Relaxed surfaces of Ge4MoO11 (P-1)

Miller indices refer to the conventional cell with roughly a = 13.6 Å, b = 4.5 Å, c = 5.3 Å, alpha = 90.2°, beta = 81.7°, gamma = 80.5°. A slab's termination, or an adsorbate's site, needn't be the most stable one. Unless it was free, the lattice is the bulk crystal's, which may come from another functional.

A (100) slab (8 Ge, 2 Mo and 22 O atoms), relaxed in PBEsol:
32
Lattice="4.5375 0 0 -0.0171 5.2518 0 0 0 27.9331" pbc="T T F"
O 3.069 5.018 7.434
O 1.164 1.407 8.426
O 0.771 3.907 8.401
Mo 2.086 5.152 8.79
Ge 0.003 2.57 9.33
O 3.583 1.029 9.848
O 3.065 3.604 9.826
O 1.327 5.039 10.834
O 0.817 2.431 10.925
Ge 4.488 0.87 11.557
Ge 2.218 3.579 11.572
O 3.069 2.021 12.277
O 3.626 4.628 12.274
O 0.792 0.851 13.249
O 1.384 3.492 13.266
Ge 2.229 1.956 13.967
Ge 4.489 4.582 13.967
O 3.073 0.42 14.667
O 3.666 3.061 14.684
O 1.389 1.891 15.656
O 0.815 4.535 15.659
Ge 2.24 0.332 16.361
Ge 4.507 3.041 16.376
O 3.641 1.481 17.008
O 3.114 4.125 17.099
O 1.393 0.307 18.107
O 0.875 2.883 18.085
Ge 4.455 1.341 18.603
Mo 2.355 4.012 19.143
O 3.687 0.005 19.532
O 3.294 2.504 19.508
O 1.372 4.145 20.499
